Relaxed structures: P-6m2 WN(10-10) on Pnma Sb2Se3(100)

6 cells of WN(10-10) on 1 of Sb2Se3(100), with [1-21-3] along [010]; the film is strained by −1.4% and −4.5% in the plane and +3.2% along its normal. The learned potential PET-MAD placed the film on the substrate, for up to three pairs of terminations. DFT then relaxed up to 6 Å on each side of the interface, with the rest of the substrate held and the rest of the film rigid, and the same atoms of each slab alone.

The interface (30 N, 16 Sb, 24 Se and 30 W atoms), relaxed in r2SCAN+rVV10:
100
Lattice="3.9915 0 0 0 11.6356 0 0 0 50.4" pbc="T T F"
Se 0.994 2.22 6.958
Sb 2.986 0.526 7.831
Se 2.988 5.281 7.776
Sb 0.992 4.043 9.02
Se 0.998 10.084 8.954
Sb 2.988 7.879 9.937
Se 2.992 1.492 10.209
Se 0.994 6.416 11.04
Sb 0.993 11.212 11.283
Se 2.994 9.385 12.108
Se 0.998 3.567 13.063
Sb 2.994 5.378 13.842
Se 2.994 0.633 14.054
Se 0.998 7.304 14.944
Sb 0.998 1.996 15.224
Sb 2.994 9.64 15.943
Se 2.994 4.331 16.224
Se 0.998 11.002 17.113
Sb 0.998 6.258 17.325
Se 2.994 8.068 18.105
Se 0.998 2.251 19.059
Sb 2.994 0.44 19.838
Se 2.994 5.184 20.05
Se 0.998 10.149 20.94
Sb 0.998 3.822 21.22
Sb 2.994 7.814 21.94
Se 2.994 1.487 22.22
Se 0.998 6.451 23.11
Sb 0.998 11.196 23.322
Se 2.994 9.385 24.101
Se 0.969 3.553 25.052
Sb 2.96 5.408 25.866
Se 2.968 0.642 26.11
Se 0.967 7.267 26.947
Sb 0.971 2.091 27.236
Sb 2.969 9.911 27.994
Se 2.964 4.293 28.214
Se 0.975 11.063 29.335
Sb 0.961 6.329 29.353
Se 2.958 8.082 30.038
N 0.949 0.451 32.641
N 2.945 2.385 32.632
N 0.948 4.322 32.633
N 2.941 6.246 32.644
N 2.944 10.158 32.648
N 0.946 8.201 32.657
W 2.943 0.449 33.39
W 0.948 2.385 33.392
W 2.943 4.319 33.394
W 0.947 6.262 33.396
W 2.943 8.205 33.374
W 0.947 10.143 33.391
N 1.946 1.417 35.07
N 3.941 3.354 35.07
N 1.945 5.292 35.073
N 3.937 7.232 35.065
N 1.946 9.174 35.063
N 3.941 11.114 35.07
W 3.941 1.416 35.891
W 1.944 3.355 35.893
W 3.939 5.294 35.892
W 1.943 7.234 35.884
W 3.939 9.172 35.882
W 1.945 11.112 35.889
N 0.945 0.445 37.55
N 2.941 2.385 37.55
N 0.945 4.324 37.55
N 2.941 6.263 37.55
N 0.945 8.202 37.55
N 2.941 10.142 37.55
W 2.943 0.448 38.425
W 0.947 2.388 38.425
W 2.943 4.327 38.425
W 0.947 6.266 38.425
W 2.943 8.206 38.425
W 0.947 10.145 38.425
N 1.944 1.413 40.081
N 3.939 3.352 40.081
N 1.944 5.292 40.081
N 3.939 7.231 40.081
N 1.944 9.17 40.081
N 3.939 11.109 40.081
W 3.943 1.413 40.967
W 1.947 3.352 40.967
W 3.943 5.292 40.967
W 1.947 7.231 40.967
W 3.943 9.17 40.967
W 1.947 11.109 40.967
N 0.947 0.441 42.636
N 2.942 2.38 42.636
N 0.947 4.32 42.636
N 2.942 6.259 42.636
N 0.947 8.198 42.636
N 2.942 10.137 42.636
W 2.943 0.442 43.402
W 0.947 2.381 43.402
W 2.943 4.321 43.402
W 0.947 6.26 43.402
W 2.943 8.199 43.402
W 0.947 10.138 43.402

The strained slab of P-6m2 WN(10-10) alone (30 N and 30 W atoms), relaxed in r2SCAN+rVV10:
60
Lattice="3.9915 0 0 0 11.6356 0 0 0 24" pbc="T T F"
N 0.944 0.453 6.606
N 2.939 2.392 6.606
N 0.944 4.332 6.606
N 2.939 6.271 6.606
N 0.944 8.21 6.606
N 2.939 10.149 6.606
W 2.939 0.453 7.356
W 0.943 2.392 7.356
W 2.939 4.332 7.356
W 0.943 6.271 7.356
W 2.939 8.21 7.356
W 0.943 10.149 7.356
N 1.941 1.423 9.033
N 3.936 3.362 9.033
N 1.941 5.301 9.033
N 3.936 7.24 9.033
N 1.941 9.18 9.033
N 3.936 11.119 9.033
W 3.936 1.422 9.854
W 1.94 3.362 9.854
W 3.936 5.301 9.854
W 1.94 7.24 9.854
W 3.936 9.18 9.854
W 1.94 11.119 9.854
N 0.941 0.452 11.515
N 2.937 2.391 11.515
N 0.941 4.33 11.515
N 2.937 6.27 11.515
N 0.941 8.209 11.515
N 2.937 10.148 11.515
W 2.939 0.455 12.39
W 0.944 2.394 12.39
W 2.939 4.334 12.39
W 0.944 6.273 12.39
W 2.939 8.212 12.39
W 0.944 10.151 12.39
N 1.94 1.42 14.046
N 3.936 3.359 14.046
N 1.94 5.298 14.046
N 3.936 7.237 14.046
N 1.94 9.177 14.046
N 3.936 11.116 14.046
W 3.939 1.42 14.932
W 1.943 3.359 14.932
W 3.939 5.298 14.932
W 1.943 7.237 14.932
W 3.939 9.177 14.932
W 1.943 11.116 14.932
N 0.943 0.448 16.601
N 2.939 2.387 16.601
N 0.943 4.326 16.601
N 2.939 6.266 16.601
N 0.943 8.205 16.601
N 2.939 10.144 16.601
W 2.939 0.449 17.366
W 0.943 2.388 17.366
W 2.939 4.327 17.366
W 0.943 6.266 17.366
W 2.939 8.206 17.366
W 0.943 10.145 17.366
